Relaxed surfaces of Dy6SbO12 (R-3)

Miller indices refer to the conventional cell with roughly a = 9.9 Å, c = 9.4 Å. A slab's termination, or an adsorbate's site, needn't be the most stable one. Unless it was free, the lattice is the bulk crystal's, which may come from another functional.

A (0001) slab (36 Dy, 72 O and 6 Sb atoms), relaxed in RPBE:
114
Lattice="9.8866 0 0 -0.0619 17.3655 0 0 0 23.7358" pbc="T T F"
O 1.213 4.431 7.833
O 8.087 5.382 7.816
O 0.517 7.54 7.824
O 6.125 13.114 7.833
O 3.113 14.065 7.816
O 5.429 16.223 7.824
O 1.969 0.286 8.091
O 8.638 1.589 8.101
O 4.169 6.803 8.09
O 6.881 8.969 8.091
O 3.663 10.272 8.101
O 9.081 15.485 8.09
Dy 0.84 2.172 8.581
Dy 6.366 6.858 8.584
Dy 2.632 8.304 8.583
Dy 5.753 10.855 8.581
Dy 1.391 15.54 8.584
Dy 7.544 16.987 8.583
Sb 9.861 5.789 8.721
Sb 4.886 14.472 8.721
Dy 4.072 0.545 8.951
Dy 7.358 3.322 8.966
Dy 3.351 4.832 8.958
Dy 8.984 9.228 8.951
Dy 2.384 12.005 8.966
Dy 8.264 13.515 8.958
O 6.167 1.325 9.224
O 2.992 2.614 9.231
O 5.668 4.763 9.248
O 1.193 10.008 9.224
O 7.904 11.297 9.231
O 0.693 13.445 9.248
O 8.676 7.082 9.845
O 3.701 15.764 9.845
O 9.348 4.126 9.864
O 1.663 6.18 9.858
O 4.374 12.809 9.864
O 6.575 14.863 9.858
O 0.649 1.634 10.8
O 6.001 7.301 10.814
O 3.187 8.428 10.803
O 5.562 10.317 10.8
O 1.027 15.984 10.814
O 8.1 17.111 10.803
O 4.164 0.916 11.173
O 6.992 3.192 11.188
O 3.624 4.572 11.179
O 9.076 9.599 11.173
O 2.017 11.875 11.188
O 8.536 13.255 11.179
Dy 6.417 1.081 11.65
Dy 2.666 2.517 11.633
Dy 5.743 5.087 11.633
Dy 1.443 9.763 11.65
Dy 7.578 11.2 11.633
Dy 0.769 13.769 11.633
Sb 0 0 11.868
Sb 4.912 8.683 11.868
Dy 9.056 3.596 12.103
Dy 2.246 6.165 12.103
Dy 8.382 7.602 12.086
Dy 4.081 12.279 12.103
Dy 7.158 14.848 12.103
Dy 3.408 16.285 12.086
O 7.807 5.491 12.548
O 2.833 14.173 12.548
O 1.289 4.111 12.556
O 0.748 7.766 12.563
O 6.201 12.794 12.556
O 5.661 16.449 12.563
O 1.725 0.254 12.933
O 8.798 1.382 12.921
O 4.263 7.048 12.936
O 6.637 8.937 12.933
O 3.823 10.065 12.921
O 9.175 15.731 12.936
O 6.123 1.601 13.891
O 3.249 2.502 13.878
O 5.451 4.557 13.872
O 1.149 10.284 13.891
O 8.162 11.185 13.878
O 0.477 13.239 13.872
O 9.131 3.92 14.488
O 1.921 6.069 14.505
O 8.632 7.358 14.512
O 4.157 12.603 14.488
O 6.833 14.751 14.505
O 3.658 16.04 14.512
Dy 1.561 3.851 14.778
Dy 7.441 5.361 14.77
Dy 0.84 8.138 14.785
Dy 6.473 12.534 14.778
Dy 2.467 14.043 14.77
Dy 5.752 16.82 14.785
Sb 4.938 2.894 15.015
Sb -0.036 11.577 15.015
Dy 2.28 0.379 15.153
Dy 8.433 1.825 15.152
Dy 4.072 6.51 15.154
Dy 7.192 9.061 15.153
Dy 3.459 10.508 15.152
Dy 8.984 15.193 15.154
O 0.743 1.88 15.645
O 6.161 7.093 15.634
O 2.943 8.396 15.644
O 5.656 10.563 15.645
O 1.187 15.776 15.634
O 7.856 17.079 15.644
O 4.395 1.142 15.912
O 6.712 3.301 15.919
O 3.699 4.251 15.903
O 9.308 9.825 15.912
O 1.737 11.983 15.919
O 8.612 12.934 15.903

A (0001) slab with N added as an adsorbate (36 Dy, 1 N, 72 O and 6 Sb atoms, net moment 1.3 μB), relaxed in RPBE with the first 70 atoms held:
115
Lattice="9.8866 0 0 -0.0619 17.3655 0 0 0 23.7358" pbc="T T F"
O 1.213 4.431 6.583
O 8.087 5.382 6.566
O 0.517 7.54 6.574
O 6.125 13.114 6.583
O 3.113 14.065 6.566
O 5.429 16.223 6.574
O 1.969 0.286 6.841
O 4.169 6.803 6.84
O 6.881 8.969 6.841
O 9.081 15.485 6.84
O 8.638 1.589 6.851
O 3.663 10.272 6.851
Dy 0.84 2.172 7.331
Dy 6.366 6.858 7.334
Dy 2.632 8.304 7.333
Dy 5.753 10.855 7.331
Dy 1.391 15.54 7.334
Dy 7.544 16.987 7.333
Sb 9.861 5.789 7.471
Sb 4.886 14.472 7.471
Dy 4.072 0.545 7.701
Dy 7.358 3.322 7.716
Dy 3.351 4.832 7.708
Dy 8.984 9.228 7.701
Dy 2.384 12.005 7.716
Dy 8.264 13.515 7.708
O 6.167 1.325 7.974
O 2.992 2.614 7.981
O 5.668 4.763 7.998
O 1.193 10.008 7.974
O 7.904 11.297 7.981
O 0.693 13.445 7.998
O 9.348 4.126 8.614
O 1.663 6.18 8.608
O 8.676 7.082 8.595
O 4.374 12.809 8.614
O 6.575 14.863 8.608
O 3.701 15.764 8.595
O 0.649 1.634 9.55
O 6.001 7.301 9.564
O 3.187 8.428 9.553
O 5.562 10.317 9.55
O 1.027 15.984 9.564
O 8.1 17.111 9.553
O 4.164 0.916 9.923
O 6.992 3.192 9.938
O 3.624 4.572 9.929
O 9.076 9.599 9.923
O 2.017 11.875 9.938
O 8.536 13.255 9.929
Dy 6.417 1.081 10.4
Dy 2.666 2.517 10.383
Dy 5.743 5.087 10.383
Dy 1.443 9.763 10.4
Dy 7.578 11.2 10.383
Dy 0.769 13.769 10.383
Sb 0 0 10.618
Sb 4.912 8.683 10.618
Dy 8.382 7.602 10.836
Dy 3.408 16.285 10.836
Dy 9.056 3.596 10.853
Dy 2.246 6.165 10.853
Dy 4.081 12.279 10.853
Dy 7.158 14.848 10.853
O 1.289 4.111 11.306
O 7.807 5.491 11.298
O 0.748 7.766 11.313
O 6.201 12.794 11.306
O 2.833 14.173 11.298
O 5.661 16.449 11.313
O 1.718 0.231 11.743
O 8.82 1.389 11.738
O 4.267 7.05 11.716
O 6.635 8.923 11.713
O 3.838 10.066 11.695
O 9.147 15.767 11.752
O 5.448 4.465 12.622
O 1.172 10.321 12.648
O 8.209 11.226 12.621
O 3.148 2.442 12.742
O 0.468 13.38 12.725
O 6.177 1.509 12.763
O 1.919 6.097 13.228
O 4.181 12.598 13.228
O 8.658 7.326 13.276
O 9.196 3.831 13.44
O 3.519 16.056 13.416
Dy 1.579 4.076 13.48
Dy 7.441 5.46 13.535
Dy 0.821 8.171 13.517
Dy 6.484 12.434 13.545
Dy 2.572 13.882 13.479
O 6.853 14.87 13.453
Dy 5.59 16.733 13.485
Dy 2.473 0.538 13.831
Dy 8.149 2.001 13.842
Sb -0.027 11.503 13.819
Dy 8.983 14.84 13.838
Sb 4.896 2.961 13.857
Dy 4.063 6.591 13.939
Dy 7.203 8.983 13.926
Dy 3.479 10.465 13.912
O 6.149 7.052 14.416
O 2.933 8.409 14.428
O 5.682 10.554 14.384
O 4.421 1.139 14.712
O 3.618 4.252 14.705
O 9.318 9.782 14.69
O 1.748 12.021 14.677
O 8.589 12.857 14.712
O 6.646 3.331 14.771
O 0.396 1.229 14.924
O 0.731 16.353 14.914
O 8.477 17.13 14.902
N 9.763 17.354 15.239

A (0001) slab with N added as an adsorbate (36 Dy, 1 N, 72 O and 6 Sb atoms, net moment 0.1 μB), relaxed in RPBE with the first 70 atoms held:
115
Lattice="9.8866 0 0 -0.0619 17.3655 0 0 0 23.7358" pbc="T T F"
O 1.213 4.431 6.583
O 8.087 5.382 6.566
O 0.517 7.54 6.574
O 6.125 13.114 6.583
O 3.113 14.065 6.566
O 5.429 16.223 6.574
O 1.969 0.286 6.841
O 4.169 6.803 6.84
O 6.881 8.969 6.841
O 9.081 15.485 6.84
O 8.638 1.589 6.851
O 3.663 10.272 6.851
Dy 0.84 2.172 7.331
Dy 6.366 6.858 7.334
Dy 2.632 8.304 7.333
Dy 5.753 10.855 7.331
Dy 1.391 15.54 7.334
Dy 7.544 16.987 7.333
Sb 9.861 5.789 7.471
Sb 4.886 14.472 7.471
Dy 4.072 0.545 7.701
Dy 7.358 3.322 7.716
Dy 3.351 4.832 7.708
Dy 8.984 9.228 7.701
Dy 2.384 12.005 7.716
Dy 8.264 13.515 7.708
O 6.167 1.325 7.974
O 2.992 2.614 7.981
O 5.668 4.763 7.998
O 1.193 10.008 7.974
O 7.904 11.297 7.981
O 0.693 13.445 7.998
O 9.348 4.126 8.614
O 1.663 6.18 8.608
O 8.676 7.082 8.595
O 4.374 12.809 8.614
O 6.575 14.863 8.608
O 3.701 15.764 8.595
O 0.649 1.634 9.55
O 6.001 7.301 9.564
O 3.187 8.428 9.553
O 5.562 10.317 9.55
O 1.027 15.984 9.564
O 8.1 17.111 9.553
O 4.164 0.916 9.923
O 6.992 3.192 9.938
O 3.624 4.572 9.929
O 9.076 9.599 9.923
O 2.017 11.875 9.938
O 8.536 13.255 9.929
Dy 6.417 1.081 10.4
Dy 2.666 2.517 10.383
Dy 5.743 5.087 10.383
Dy 1.443 9.763 10.4
Dy 7.578 11.2 10.383
Dy 0.769 13.769 10.383
Sb 0 0 10.618
Sb 4.912 8.683 10.618
Dy 8.382 7.602 10.836
Dy 3.408 16.285 10.836
Dy 9.056 3.596 10.853
Dy 2.246 6.165 10.853
Dy 4.081 12.279 10.853
Dy 7.158 14.848 10.853
O 1.289 4.111 11.306
O 7.807 5.491 11.298
O 0.748 7.766 11.313
O 6.201 12.794 11.306
O 2.833 14.173 11.298
O 5.661 16.449 11.313
O 1.708 0.233 11.715
O 8.799 1.381 11.66
O 4.303 6.976 11.738
O 6.622 8.898 11.703
O 3.832 10.035 11.684
O 9.157 15.761 11.7
O 3.223 2.509 12.545
O 1.147 10.311 12.623
O 0.462 13.262 12.621
O 8.137 11.151 12.655
O 6.226 1.73 12.869
O 5.621 4.503 12.956
O 4.164 12.594 13.217
O 6.818 14.756 13.248
O 1.86 6.04 13.296
O 8.55 7.437 13.304
O 3.701 16.027 13.281
O 9.033 3.853 13.37
Dy 1.504 3.816 13.538
Dy 7.639 5.459 13.486
Dy 0.83 8.209 13.538
Dy 6.434 12.582 13.52
Dy 2.482 14.042 13.521
Dy 5.779 16.752 13.545
Sb 4.724 2.831 13.728
Dy 8.622 1.615 13.837
Dy 7.367 9.355 13.835
Sb 0.015 11.62 13.795
Dy 3.87 6.487 13.916
Dy 3.491 10.531 13.922
Dy 8.992 15.117 13.926
Dy 2.272 0.213 13.956
O 0.809 1.82 14.366
O 2.932 8.393 14.38
O 5.678 10.566 14.42
O 1.168 15.717 14.435
O 7.877 17.029 14.451
O 4.365 1.169 14.741
O 3.586 4.184 14.689
O 9.388 9.87 14.693
O 1.781 12.013 14.677
O 8.608 12.916 14.665
O 6.077 6.919 14.996
O 7.342 5.576 16.092
N 6.475 6.459 16.187

A (0001) slab with O added as an adsorbate (36 Dy, 73 O and 6 Sb atoms, net moment 0.7 μB), relaxed in RPBE with the first 70 atoms held:
115
Lattice="9.8866 0 0 -0.0619 17.3655 0 0 0 23.7358" pbc="T T F"
O 1.213 4.431 6.583
O 8.087 5.382 6.566
O 0.517 7.54 6.574
O 6.125 13.114 6.583
O 3.113 14.065 6.566
O 5.429 16.223 6.574
O 1.969 0.286 6.841
O 4.169 6.803 6.84
O 6.881 8.969 6.841
O 9.081 15.485 6.84
O 8.638 1.589 6.851
O 3.663 10.272 6.851
Dy 0.84 2.172 7.331
Dy 6.366 6.858 7.334
Dy 2.632 8.304 7.333
Dy 5.753 10.855 7.331
Dy 1.391 15.54 7.334
Dy 7.544 16.987 7.333
Sb 9.861 5.789 7.471
Sb 4.886 14.472 7.471
Dy 4.072 0.545 7.701
Dy 7.358 3.322 7.716
Dy 3.351 4.832 7.708
Dy 8.984 9.228 7.701
Dy 2.384 12.005 7.716
Dy 8.264 13.515 7.708
O 6.167 1.325 7.974
O 2.992 2.614 7.981
O 5.668 4.763 7.998
O 1.193 10.008 7.974
O 7.904 11.297 7.981
O 0.693 13.445 7.998
O 9.348 4.126 8.614
O 1.663 6.18 8.608
O 8.676 7.082 8.595
O 4.374 12.809 8.614
O 6.575 14.863 8.608
O 3.701 15.764 8.595
O 0.649 1.634 9.55
O 6.001 7.301 9.564
O 3.187 8.428 9.553
O 5.562 10.317 9.55
O 1.027 15.984 9.564
O 8.1 17.111 9.553
O 4.164 0.916 9.923
O 6.992 3.192 9.938
O 3.624 4.572 9.929
O 9.076 9.599 9.923
O 2.017 11.875 9.938
O 8.536 13.255 9.929
Dy 6.417 1.081 10.4
Dy 2.666 2.517 10.383
Dy 5.743 5.087 10.383
Dy 1.443 9.763 10.4
Dy 7.578 11.2 10.383
Dy 0.769 13.769 10.383
Sb 0 0 10.618
Sb 4.912 8.683 10.618
Dy 8.382 7.602 10.836
Dy 3.408 16.285 10.836
Dy 9.056 3.596 10.853
Dy 2.246 6.165 10.853
Dy 4.081 12.279 10.853
Dy 7.158 14.848 10.853
O 1.289 4.111 11.306
O 7.807 5.491 11.298
O 0.748 7.766 11.313
O 6.201 12.794 11.306
O 2.833 14.173 11.298
O 5.661 16.449 11.313
O 1.767 0.207 11.717
O 8.851 1.375 11.699
O 4.267 7.044 11.684
O 6.636 8.932 11.684
O 3.821 10.05 11.675
O 9.191 15.726 11.703
O 6.19 1.616 12.64
O 5.464 4.549 12.609
O 1.128 10.282 12.632
O 8.143 11.165 12.633
O 0.445 13.241 12.634
O 3.239 2.488 12.654
O 9.15 3.935 13.228
O 1.93 6.095 13.24
O 4.154 12.537 13.2
O 8.641 7.348 13.261
O 6.861 14.752 13.265
Dy 1.546 3.939 13.516
Dy 7.456 5.366 13.516
Dy 0.839 8.147 13.536
Dy 6.475 12.492 13.527
Dy 2.443 13.769 13.524
Dy 5.9 16.907 13.594
O 3.671 15.85 13.688
Sb 5 2.931 13.786
Sb 9.821 11.535 13.787
Dy 2.387 0.703 13.872
Dy 8.485 1.888 13.929
Dy 4.081 6.506 13.908
Dy 7.202 9.048 13.909
Dy 3.487 10.446 13.913
Dy 8.885 15.102 13.864
O 6.17 7.085 14.387
O 2.943 8.373 14.419
O 5.666 10.546 14.409
O 1.396 15.854 14.449
O 7.922 17.083 14.392
O 0.798 1.951 14.46
O 4.489 1.151 14.646
O 6.76 3.323 14.688
O 3.723 4.253 14.654
O 9.3 9.798 14.683
O 1.73 11.935 14.677
O 8.599 12.922 14.666
O 2.771 15.812 14.939

A (0001) slab with CO added as an adsorbate (1 C, 36 Dy, 73 O and 6 Sb atoms, net moment 0.8 μB), relaxed in RPBE with the first 70 atoms held:
116
Lattice="9.8866 0 0 -0.0619 17.3655 0 0 0 23.7358" pbc="T T F"
O 1.213 4.431 6.583
O 8.087 5.382 6.566
O 0.517 7.54 6.574
O 6.125 13.114 6.583
O 3.113 14.065 6.566
O 5.429 16.223 6.574
O 1.969 0.286 6.841
O 4.169 6.803 6.84
O 6.881 8.969 6.841
O 9.081 15.485 6.84
O 8.638 1.589 6.851
O 3.663 10.272 6.851
Dy 0.84 2.172 7.331
Dy 6.366 6.858 7.334
Dy 2.632 8.304 7.333
Dy 5.753 10.855 7.331
Dy 1.391 15.54 7.334
Dy 7.544 16.987 7.333
Sb 9.861 5.789 7.471
Sb 4.886 14.472 7.471
Dy 4.072 0.545 7.701
Dy 7.358 3.322 7.716
Dy 3.351 4.832 7.708
Dy 8.984 9.228 7.701
Dy 2.384 12.005 7.716
Dy 8.264 13.515 7.708
O 6.167 1.325 7.974
O 2.992 2.614 7.981
O 5.668 4.763 7.998
O 1.193 10.008 7.974
O 7.904 11.297 7.981
O 0.693 13.445 7.998
O 9.348 4.126 8.614
O 1.663 6.18 8.608
O 8.676 7.082 8.595
O 4.374 12.809 8.614
O 6.575 14.863 8.608
O 3.701 15.764 8.595
O 0.649 1.634 9.55
O 6.001 7.301 9.564
O 3.187 8.428 9.553
O 5.562 10.317 9.55
O 1.027 15.984 9.564
O 8.1 17.111 9.553
O 4.164 0.916 9.923
O 6.992 3.192 9.938
O 3.624 4.572 9.929
O 9.076 9.599 9.923
O 2.017 11.875 9.938
O 8.536 13.255 9.929
Dy 6.417 1.081 10.4
Dy 2.666 2.517 10.383
Dy 5.743 5.087 10.383
Dy 1.443 9.763 10.4
Dy 7.578 11.2 10.383
Dy 0.769 13.769 10.383
Sb 0 0 10.618
Sb 4.912 8.683 10.618
Dy 8.382 7.602 10.836
Dy 3.408 16.285 10.836
Dy 9.056 3.596 10.853
Dy 2.246 6.165 10.853
Dy 4.081 12.279 10.853
Dy 7.158 14.848 10.853
O 1.289 4.111 11.306
O 7.807 5.491 11.298
O 0.748 7.766 11.313
O 6.201 12.794 11.306
O 2.833 14.173 11.298
O 5.661 16.449 11.313
O 1.721 0.25 11.681
O 8.804 1.395 11.671
O 4.25 7.043 11.686
O 6.603 8.917 11.709
O 3.787 10.031 11.722
O 9.153 15.751 11.691
O 6.132 1.588 12.629
O 3.261 2.48 12.62
O 5.434 4.578 12.645
O 0.432 13.301 12.569
O 1.085 10.3 12.663
O 8.179 11.035 12.781
O 9.153 3.945 13.247
O 3.656 16.045 13.241
O 8.606 7.427 13.303
O 4.14 12.616 13.252
O 6.814 14.722 13.269
O 1.997 6.18 13.391
Dy 1.555 3.821 13.545
Dy 7.483 5.344 13.523
Dy 0.751 8.049 13.472
Dy 2.458 14.116 13.507
Dy 5.754 16.803 13.538
Dy 6.47 12.512 13.551
Sb -0.006 11.712 13.713
Sb 4.944 2.793 13.795
Dy 4.219 6.092 13.8
Dy 2.285 0.37 13.905
Dy 8.443 1.822 13.901
Dy 6.989 8.947 13.914
Dy 3.402 10.693 13.921
Dy 8.961 15.216 13.915
O 0.758 1.894 14.382
O 6.051 7.046 14.413
O 5.555 10.522 14.417
O 1.164 15.793 14.375
O 7.851 17.09 14.393
O 6.716 3.294 14.644
O 1.72 12.129 14.639
O 4.415 1.064 14.677
O 3.694 4.108 14.693
O 8.599 12.93 14.657
O 9.667 9.813 15.067
O 1.95 9.14 15.246
C 0.876 9.629 15.888
O 0.827 9.845 17.092

A (0001) slab with CO added as an adsorbate (1 C, 36 Dy, 73 O and 6 Sb atoms, net moment 0.7 μB), relaxed in RPBE with the first 70 atoms held:
116
Lattice="9.8866 0 0 -0.0619 17.3655 0 0 0 23.7358" pbc="T T F"
O 1.213 4.431 6.583
O 8.087 5.382 6.566
O 0.517 7.54 6.574
O 6.125 13.114 6.583
O 3.113 14.065 6.566
O 5.429 16.223 6.574
O 1.969 0.286 6.841
O 4.169 6.803 6.84
O 6.881 8.969 6.841
O 9.081 15.485 6.84
O 8.638 1.589 6.851
O 3.663 10.272 6.851
Dy 0.84 2.172 7.331
Dy 6.366 6.858 7.334
Dy 2.632 8.304 7.333
Dy 5.753 10.855 7.331
Dy 1.391 15.54 7.334
Dy 7.544 16.987 7.333
Sb 9.861 5.789 7.471
Sb 4.886 14.472 7.471
Dy 4.072 0.545 7.701
Dy 7.358 3.322 7.716
Dy 3.351 4.832 7.708
Dy 8.984 9.228 7.701
Dy 2.384 12.005 7.716
Dy 8.264 13.515 7.708
O 6.167 1.325 7.974
O 2.992 2.614 7.981
O 5.668 4.763 7.998
O 1.193 10.008 7.974
O 7.904 11.297 7.981
O 0.693 13.445 7.998
O 9.348 4.126 8.614
O 1.663 6.18 8.608
O 8.676 7.082 8.595
O 4.374 12.809 8.614
O 6.575 14.863 8.608
O 3.701 15.764 8.595
O 0.649 1.634 9.55
O 6.001 7.301 9.564
O 3.187 8.428 9.553
O 5.562 10.317 9.55
O 1.027 15.984 9.564
O 8.1 17.111 9.553
O 4.164 0.916 9.923
O 6.992 3.192 9.938
O 3.624 4.572 9.929
O 9.076 9.599 9.923
O 2.017 11.875 9.938
O 8.536 13.255 9.929
Dy 6.417 1.081 10.4
Dy 2.666 2.517 10.383
Dy 5.743 5.087 10.383
Dy 1.443 9.763 10.4
Dy 7.578 11.2 10.383
Dy 0.769 13.769 10.383
Sb 0 0 10.618
Sb 4.912 8.683 10.618
Dy 8.382 7.602 10.836
Dy 3.408 16.285 10.836
Dy 9.056 3.596 10.853
Dy 2.246 6.165 10.853
Dy 4.081 12.279 10.853
Dy 7.158 14.848 10.853
O 1.289 4.111 11.306
O 7.807 5.491 11.298
O 0.748 7.766 11.313
O 6.201 12.794 11.306
O 2.833 14.173 11.298
O 5.661 16.449 11.313
O 1.713 0.245 11.687
O 8.8 1.372 11.675
O 4.241 7.063 11.703
O 6.614 8.91 11.702
O 3.812 10.052 11.683
O 9.206 15.677 11.689
O 6.131 1.588 12.625
O 3.256 2.482 12.624
O 5.427 4.573 12.648
O 8.134 11.229 12.55
O 1.132 10.289 12.67
O 0.644 13.118 12.802
O 9.151 3.918 13.231
O 8.622 7.327 13.246
O 3.669 16.083 13.198
O 4.069 12.605 13.343
O 6.828 14.729 13.268
O 1.998 6.194 13.433
Dy 7.488 5.343 13.52
Dy 0.712 8.107 13.537
Dy 6.49 12.531 13.538
Dy 2.541 14.224 13.493
Dy 5.772 16.81 13.528
Dy 1.554 3.845 13.55
Sb 9.72 11.486 13.73
Sb 4.941 2.792 13.794
Dy 4.229 6.102 13.824
Dy 3.57 10.577 13.83
Dy 2.283 0.379 13.916
Dy 8.461 1.814 13.913
Dy 7.108 8.925 13.938
Dy 8.988 15.188 13.934
O 0.765 1.908 14.398
O 6.089 7.013 14.441
O 5.646 10.519 14.361
O 1.178 15.788 14.408
O 7.885 17.071 14.381
O 9.162 9.766 14.6
O 4.419 1.059 14.676
O 6.717 3.265 14.652
O 3.702 4.106 14.7
O 8.584 12.864 14.663
O 2.22 9.212 15.235
O 1.652 11.414 15.191
C 1.684 10.242 15.913
O 1.326 10.186 17.084

A (0001) slab with CO added as an adsorbate (1 C, 36 Dy, 73 O and 6 Sb atoms, net moment 0.8 μB), relaxed in RPBE with the first 70 atoms held:
116
Lattice="9.8866 0 0 -0.0619 17.3655 0 0 0 23.7358" pbc="T T F"
O 1.213 4.431 6.583
O 8.087 5.382 6.566
O 0.517 7.54 6.574
O 6.125 13.114 6.583
O 3.113 14.065 6.566
O 5.429 16.223 6.574
O 1.969 0.286 6.841
O 4.169 6.803 6.84
O 6.881 8.969 6.841
O 9.081 15.485 6.84
O 8.638 1.589 6.851
O 3.663 10.272 6.851
Dy 0.84 2.172 7.331
Dy 6.366 6.858 7.334
Dy 2.632 8.304 7.333
Dy 5.753 10.855 7.331
Dy 1.391 15.54 7.334
Dy 7.544 16.987 7.333
Sb 9.861 5.789 7.471
Sb 4.886 14.472 7.471
Dy 4.072 0.545 7.701
Dy 7.358 3.322 7.716
Dy 3.351 4.832 7.708
Dy 8.984 9.228 7.701
Dy 2.384 12.005 7.716
Dy 8.264 13.515 7.708
O 6.167 1.325 7.974
O 2.992 2.614 7.981
O 5.668 4.763 7.998
O 1.193 10.008 7.974
O 7.904 11.297 7.981
O 0.693 13.445 7.998
O 9.348 4.126 8.614
O 1.663 6.18 8.608
O 8.676 7.082 8.595
O 4.374 12.809 8.614
O 6.575 14.863 8.608
O 3.701 15.764 8.595
O 0.649 1.634 9.55
O 6.001 7.301 9.564
O 3.187 8.428 9.553
O 5.562 10.317 9.55
O 1.027 15.984 9.564
O 8.1 17.111 9.553
O 4.164 0.916 9.923
O 6.992 3.192 9.938
O 3.624 4.572 9.929
O 9.076 9.599 9.923
O 2.017 11.875 9.938
O 8.536 13.255 9.929
Dy 6.417 1.081 10.4
Dy 2.666 2.517 10.383
Dy 5.743 5.087 10.383
Dy 1.443 9.763 10.4
Dy 7.578 11.2 10.383
Dy 0.769 13.769 10.383
Sb 0 0 10.618
Sb 4.912 8.683 10.618
Dy 8.382 7.602 10.836
Dy 3.408 16.285 10.836
Dy 9.056 3.596 10.853
Dy 2.246 6.165 10.853
Dy 4.081 12.279 10.853
Dy 7.158 14.848 10.853
O 1.289 4.111 11.306
O 7.807 5.491 11.298
O 0.748 7.766 11.313
O 6.201 12.794 11.306
O 2.833 14.173 11.298
O 5.661 16.449 11.313
O 1.713 0.256 11.711
O 8.761 1.384 11.671
O 4.24 7.094 11.702
O 6.631 8.917 11.692
O 3.827 10.075 11.67
O 9.174 15.744 11.689
O 1.15 10.302 12.631
O 8.168 11.171 12.619
O 0.462 13.264 12.627
O 6.011 1.485 12.71
O 3.312 2.588 12.67
O 5.342 4.672 12.694
O 9.118 3.929 13.224
O 4.169 12.642 13.244
O 6.842 14.707 13.213
O 2.004 6.009 13.349
O 8.652 7.36 13.253
O 3.681 16.139 13.356
Dy 1.438 3.862 13.497
Dy 7.461 5.429 13.529
Dy 0.832 8.171 13.536
Dy 6.479 12.499 13.522
Dy 2.46 14.057 13.534
Dy 5.824 16.621 13.489
Sb 5.033 2.942 13.636
Sb -0.037 11.583 13.764
Dy 2.128 0.254 13.941
Dy 8.43 1.798 13.915
Dy 4.069 6.744 13.897
Dy 7.21 9.053 13.917
Dy 3.452 10.572 13.9
Dy 8.982 15.134 13.916
O 0.708 1.869 14.364
O 6.169 7.114 14.423
O 2.925 8.487 14.399
O 5.653 10.551 14.381
O 1.14 15.733 14.42
O 7.861 17.054 14.395
O 6.713 3.306 14.613
O 9.331 9.819 14.656
O 1.733 12.023 14.661
O 8.592 12.907 14.662
O 4.146 1.624 15.149
O 3.744 3.839 15.128
C 3.591 2.674 15.85
O 3.015 2.58 16.912
